Relaxed crystal structures

BeCdSi2As4 (I-4), relaxed in r2SCAN+rVV10:
{"group": "I-4", "cell": {"a": 5.578, "c": 10.885}, "sites": [["Be", "2a", 0, 0, 0], ["Cd", "2c", 0, 0.5, 0.25], ["Si", "2b", 0, 0, 0.5], ["Si", "2d", 0, 0.5, 0.75], ["As", "8g", 0.2262, 0.2615, 0.8852]]}

NaSi4As5 (P21/m), relaxed in r2SCAN+rVV10:
{"group": "P2_1/m", "cell": {"a": 10.408, "b": 3.673, "c": 12.593, "beta": 96.08}, "sites": [["Na", "2e", 0.5462, 0.75, 0.3597], ["Si", "2e", 0.0303, 0.25, 0.0515], ["Si", "2e", 0.2526, 0.25, 0.0794], ["Si", "2e", 0.94, 0.25, 0.2133], ["Si", "2e", 0.2232, 0.75, 0.3386], ["As", "2e", 0.336, 0.75, 0.1825], ["As", "2e", -0.0087, 0.75, 0.3306], ["As", "2e", 0.3114, 0.25, 0.4332], ["As", "2e", 0.3717, 0.25, 0.9276], ["As", "2e", 0.7093, 0.25, 0.1943]]}

LiSi3As3 (P63/m), relaxed in r2SCAN+rVV10:
{"group": "P6_3/m", "cell": {"a": 17.948, "c": 3.619}, "sites": [["Li", "6h", 0.7733, 0.7345, 0.75], ["Si", "6h", 0.4519, 0.6412, 0.25], ["Si", "6h", 0.3094, 0.5256, 0.25], ["Si", "6h", 0.6337, 0.7729, 0.75], ["As", "6h", 0.527, 0.6232, 0.75], ["As", "6h", 0.2932, 0.4335, 0.75], ["As", "6h", 0.7296, 0.8163, 0.25]]}

NaSi3As3 (P63/m), relaxed in r2SCAN+rVV10:
{"group": "P6_3/m", "cell": {"a": 19.044, "c": 3.641}, "sites": [["Na", "6h", 0.7451, 0.7074, 0.75], ["Si", "6h", 0.4463, 0.6443, 0.25], ["Si", "6h", 0.3124, 0.5343, 0.25], ["Si", "6h", 0.6186, 0.7703, 0.75], ["As", "6h", 0.5177, 0.6291, 0.75], ["As", "6h", 0.2972, 0.4482, 0.75], ["As", "6h", 0.7075, 0.8091, 0.25]]}

KSi2As2 (Immm), relaxed in r2SCAN+rVV10:
{"group": "Immm", "cell": {"a": 15.306, "b": 19.381, "c": 3.651}, "sites": [["K", "8n", 0.3187, 0.1401, 0], ["Si", "4e", 0.163, 0, 0], ["Si", "8n", 0.0779, 0.1023, 0], ["Si", "4h", 0, 0.2472, 0.5], ["As", "4f", 0.2406, 0.5, 0], ["As", "8n", 0.3754, 0.3276, 0], ["As", "4g", 0, 0.3221, 0]]}

TlSi3As3 (P63/m), relaxed in r2SCAN+rVV10:
{"group": "P6_3/m", "cell": {"a": 18.321, "c": 3.655}, "sites": [["Tl", "6h", 0.8757, 0.8245, 0.75], ["Si", "6h", 0.4423, 0.6323, 0.25], ["Si", "6h", 0.3, 0.5245, 0.25], ["Si", "6h", 0.6211, 0.7532, 0.75], ["As", "6h", 0.512, 0.6089, 0.75], ["As", "6h", 0.2806, 0.4328, 0.75], ["As", "6h", 0.7094, 0.7723, 0.25]]}

Na2Si7As6 (C2/m), relaxed in r2SCAN+rVV10:
{"group": "C2/m", "cell": {"a": 27.293, "b": 3.667, "c": 14.089, "beta": 99.97}, "sites": [["Na", "4i", 0.4629, 0, 0.5931], ["Na", "4i", 0.0556, 0, 0.8545], ["Si", "4i", 0.2539, 0, 0.9519], ["Si", "4i", 0.3297, 0, 0.8932], ["Si", "4i", 0.1923, 0, 0.8127], ["Si", "4i", 0.3139, 0, 0.7213], ["Si", "4i", 0.2273, 0, 0.6698], ["Si", "4i", 0.9204, 0, 0.8059], ["Si", "4i", 0.6173, 0, 0.6298], ["As", "4i", 0.8823, 0, 0.9471], ["As", "4i", 0.6369, 0, 0.8029], ["As", "4i", 0.8563, 0, 0.6658], ["As", "4i", 0.6956, 0, 0.5704], ["As", "4i", 0.472, 0, 0.801], ["As", "4i", 0.0656, 0, 0.585]]}

Na2Si7As6 (C2/m), relaxed in r2SCAN+rVV10:
{"group": "C2/m", "cell": {"a": 27.258, "b": 3.663, "c": 18.024, "beta": 129.21}, "sites": [["Na", "4i", 0.1262, 0, 0.1423], ["Na", "4i", 0.162, 0, 0.4029], ["Si", "4i", 0.0198, 0, 0.1964], ["Si", "4i", 0.196, 0, 0.6299], ["Si", "4i", 0.278, 0, 0.0481], ["Si", "4i", 0.285, 0, 0.1853], ["Si", "4i", 0.3839, 0, 0.1065], ["Si", "4i", 0.3921, 0, 0.3264], ["Si", "4i", 0.4537, 0, 0.2771], ["As", "4i", 0.0238, 0, 0.333], ["As", "4i", 0.0889, 0, 0.5749], ["As", "4i", 0.0895, 0, 0.946], ["As", "4i", 0.265, 0, 0.8033], ["As", "4i", 0.2784, 0, 0.419], ["As", "4i", 0.421, 0, 0.7871]]}

K2Si7As6 (C2/m), relaxed in r2SCAN+rVV10:
{"group": "C2/m", "cell": {"a": 28.702, "b": 3.688, "c": 18.256, "beta": 126.86}, "sites": [["K", "4i", 0.1152, 0, 0.147], ["K", "4i", 0.1472, 0, 0.423], ["Si", "4i", 0.0021, 0, 0.2056], ["Si", "4i", 0.2267, 0, 0.665], ["Si", "4i", 0.2748, 0, 0.0455], ["Si", "4i", 0.2717, 0, 0.171], ["Si", "4i", 0.3747, 0, 0.1082], ["Si", "4i", 0.3666, 0, 0.3114], ["Si", "4i", 0.4304, 0, 0.2711], ["As", "4i", -0.0046, 0, 0.3306], ["As", "4i", 0.1242, 0, 0.599], ["As", "4i", 0.0949, 0, 0.9363], ["As", "4i", 0.2798, 0, 0.8289], ["As", "4i", 0.2475, 0, 0.3822], ["As", "4i", 0.4432, 0, 0.7799]]}

Li2Si7As6 (C2/m), relaxed in r2SCAN+rVV10:
{"group": "C2/m", "cell": {"a": 26.086, "b": 3.639, "c": 17.369, "beta": 128.06}, "sites": [["Li", "4i", 0.125, 0, 0.1337], ["Li", "4i", 0.1647, 0, 0.3944], ["Si", "4i", 0.0281, 0, 0.1925], ["Si", "4i", 0.1952, 0, 0.6188], ["Si", "4i", 0.2791, 0, 0.0489], ["Si", "4i", 0.2862, 0, 0.1907], ["Si", "4i", 0.3878, 0, 0.1042], ["Si", "4i", 0.3962, 0, 0.3319], ["Si", "4i", 0.4597, 0, 0.2784], ["As", "4i", 0.0322, 0, 0.3335], ["As", "4i", 0.0854, 0, 0.567], ["As", "4i", 0.0845, 0, 0.9514], ["As", "4i", 0.2663, 0, 0.7966], ["As", "4i", 0.2821, 0, 0.4388], ["As", "4i", 0.4086, 0, 0.7877]]}

Na2Si7As6 (P21/m), relaxed in r2SCAN+rVV10:
{"group": "P2_1/m", "cell": {"a": 13.562, "b": 3.664, "c": 14.022, "beta": 100.26}, "sites": [["Na", "2e", 0.3991, 0.75, 0.0796], ["Na", "2e", 0.5198, 0.75, 0.3645], ["Si", "2e", 0.9978, 0.25, 0.0499], ["Si", "2e", 0.1234, 0.25, 0.1907], ["Si", "2e", 0.8461, 0.25, 0.1085], ["Si", "2e", 0.0471, 0.25, 0.3311], ["Si", "2e", 0.8727, 0.25, 0.2805], ["Si", "2e", 0.6611, 0.75, 0.1919], ["Si", "2e", 0.268, 0.75, 0.3804], ["As", "2e", 0.7865, 0.75, 0.3358], ["As", "2e", 0.1074, 0.75, 0.4323], ["As", "2e", 0.7408, 0.75, 0.0527], ["As", "2e", 0.236, 0.75, 0.2044], ["As", "2e", 0.3665, 0.25, 0.4367], ["As", "2e", 0.5532, 0.25, 0.188]]}

Na2Si7As6 (C2/m), relaxed in r2SCAN+rVV10:
{"group": "C2/m", "cell": {"a": 28.16, "b": 3.653, "c": 13.497, "beta": 99.41}, "sites": [["Na", "4i", 0.7911, 0, 0.3978], ["Na", "4i", 0.9408, 0, 0.5401], ["Si", "4i", 0.2749, 0, 0.9971], ["Si", "4i", 0.345, 0, 0.1212], ["Si", "4i", 0.3042, 0, 0.8436], ["Si", "4i", 0.4144, 0, 0.0418], ["Si", "4i", 0.3898, 0, 0.8669], ["Si", "4i", 0.8448, 0, 0.6551], ["Si", "4i", 0.9395, 0, 0.2644], ["As", "4i", 0.9165, 0, 0.7782], ["As", "4i", 0.9645, 0, 0.1018], ["As", "4i", 0.7761, 0, 0.7387], ["As", "4i", 0.852, 0, 0.2345], ["As", "4i", 0.469, 0, 0.362], ["As", "4i", 0.3456, 0, 0.5475]]}
